Relaxed crystal structures

HgBe7Te8 (F-43m), relaxed in r2SCAN+rVV10:
{"group": "F-43m", "cell": {"a": 11.538}, "sites": [["Hg", "4a", 0, 0, 0], ["Be", "4b", 0.5, 0.5, 0.5], ["Be", "24g", 0.0002, 0.25, 0.25], ["Te", "16e", 0.3751, 0.3751, 0.3751], ["Te", "16e", 0.8651, 0.8651, 0.8651]]}

HgBe4Te5 (I-4), relaxed in r2SCAN+rVV10:
{"group": "I-4", "cell": {"a": 9.168, "c": 5.833}, "sites": [["Hg", "2a", 0, 0, 0], ["Be", "8g", 0.4005, 0.1936, 1.0019], ["Te", "8g", 0.2184, 0.1113, 0.282], ["Te", "2c", 0, 0.5, 0.25]]}

HgBe4Te5 (I-4m2), relaxed in r2SCAN+rVV10:
{"group": "I-4m2", "cell": {"a": 4.085, "c": 29.66}, "sites": [["Hg", "2a", 0, 0, 0], ["Be", "4e", 0, 0, 0.6093], ["Be", "4e", 0, 0, 0.2032], ["Te", "4f", 0, 0.5, 0.0638], ["Te", "4f", 0, 0.5, 0.6564], ["Te", "2c", 0, 0.5, 0.25]]}

HgBe7Te8 (R3m), relaxed in r2SCAN+rVV10:
{"group": "R3m", "cell": {"a": 4.054, "c": 80.471}, "sites": [["Hg", "3a", 0, 0, 0], ["Be", "3a", 0, 0, 0.377], ["Be", "3a", 0, 0, 0.7507], ["Be", "3a", 0, 0, 0.1243], ["Be", "3a", 0, 0, 0.4979], ["Be", "3a", 0, 0, 0.8714], ["Be", "3a", 0, 0, 0.245], ["Be", "3a", 0, 0, 0.6185], ["Te", "3a", 0, 0, 0.034], ["Te", "3a", 0, 0, 0.4074], ["Te", "3a", 0, 0, 0.781], ["Te", "3a", 0, 0, 0.1546], ["Te", "3a", 0, 0, 0.5282], ["Te", "3a", 0, 0, 0.9018], ["Te", "3a", 0, 0, 0.2754], ["Te", "3a", 0, 0, 0.6487]]}

HgBe7Te8 (P3m1), relaxed in r2SCAN+rVV10:
{"group": "P3m1", "cell": {"a": 8.117, "c": 6.7}, "sites": [["Hg", "1a", 0, 0, 0], ["Be", "3d", 0.5001, 0.4999, -0.0194], ["Be", "3d", 0.171, 0.829, 0.4826], ["Be", "1c", "2/3", "1/3", 0.4798], ["Te", "1a", 0, 0, 0.4059], ["Te", "3d", 0.5007, 0.4993, 0.3505], ["Te", "3d", 0.1805, 0.8195, 0.8471], ["Te", "1c", "2/3", "1/3", 0.8522]]}

HgBe7Te8 (Cm), relaxed in r2SCAN+rVV10:
{"group": "Cm", "cell": {"a": 14.073, "b": 8.106, "c": 9.741, "beta": 136.45}, "sites": [["Hg", "2a", 0, 0, 0], ["Be", "2a", 0.4886, 0, 0.9875], ["Be", "4b", 0.2393, 0.2482, 0.9865], ["Be", "2a", 0.9024, 0, 0.4749], ["Be", "4b", 0.6554, 0.2485, 0.4887], ["Be", "2a", 0.4151, 0, 0.498], ["Te", "2a", 0.0974, 0, 0.8406], ["Te", "4b", 0.8317, 0.267, 0.8528], ["Te", "2a", 0.5973, 0, 0.8674], ["Te", "2a", 0.1994, 0, 0.4027], ["Te", "2a", 0.6768, 0, 0.3614], ["Te", "4b", 0.4241, 0.2474, 0.3559]]}

HgBe7Te8 (Pm), relaxed in r2SCAN+rVV10:
{"group": "Pm", "cell": {"a": 7.036, "b": 4.038, "c": 13.46, "beta": 89.85}, "sites": [["Hg", "1a", 0.007, 0, 0.0127], ["Be", "1b", 0.5056, 0.5, 0.9995], ["Be", "1a", 0.3442, 0, 0.2564], ["Be", "1b", 0.8304, 0.5, 0.2628], ["Be", "1a", 0.0056, 0, 0.5038], ["Be", "1b", 0.5015, 0.5, 0.503], ["Be", "1a", 0.3389, 0, 0.7485], ["Be", "1b", 0.8323, 0.5, 0.7427], ["Te", "1a", 0.0041, 0, 0.2135], ["Te", "1b", 0.5057, 0.5, 0.1881], ["Te", "1a", 0.3396, 0, 0.4404], ["Te", "1b", 0.8342, 0.5, 0.4454], ["Te", "1a", 0.0057, 0, 0.6871], ["Te", "1b", 0.5001, 0.5, 0.6846], ["Te", "1a", 0.3625, 0, 0.9316], ["Te", "1b", 0.8099, 0.5, 0.9219]]}

HgBe7Te8 (Pm), relaxed in r2SCAN:
{"group": "Pm", "cell": {"a": 7.076, "b": 4.061, "c": 13.626, "beta": 99.89}, "sites": [["Hg", "1a", 0.0113, 0, 0.0127], ["Be", "1b", 0.5034, 0.5, 0.9994], ["Be", "1a", 0.4295, 0, 0.2574], ["Be", "1b", 0.916, 0.5, 0.2632], ["Be", "1a", 0.8378, 0, 0.5065], ["Be", "1b", 0.3351, 0.5, 0.4993], ["Be", "1a", 0.2539, 0, 0.7461], ["Be", "1b", 0.7447, 0.5, 0.7431], ["Te", "1a", 0.0748, 0, 0.2153], ["Te", "1b", 0.5667, 0.5, 0.1889], ["Te", "1a", 0.4878, 0, 0.4413], ["Te", "1b", 0.9801, 0.5, 0.4455], ["Te", "1a", 0.8992, 0, 0.6887], ["Te", "1b", 0.3945, 0.5, 0.682], ["Te", "1a", 0.3384, 0, 0.9309], ["Te", "1b", 0.7822, 0.5, 0.9233]]}

HgBe7Te8 (C2), relaxed in r2SCAN+rVV10:
{"group": "C2", "cell": {"a": 12.833, "b": 5.758, "c": 11.522, "beta": 116.59}, "sites": [["Hg", "2a", 0, 0, 0], ["Be", "2b", 0, 0.006, 0.5], ["Be", "4c", 0.0002, 0.503, 0.7422], ["Be", "4c", 0.2462, 0.5069, 0.6186], ["Be", "4c", 0.2461, 0.9999, 0.8689], ["Te", "4c", 0.1226, 0.7609, 0.4358], ["Te", "4c", 0.1241, 0.2543, 0.6836], ["Te", "4c", 0.1357, 0.2774, 0.2087], ["Te", "4c", 0.1372, 0.7179, 0.9306]]}
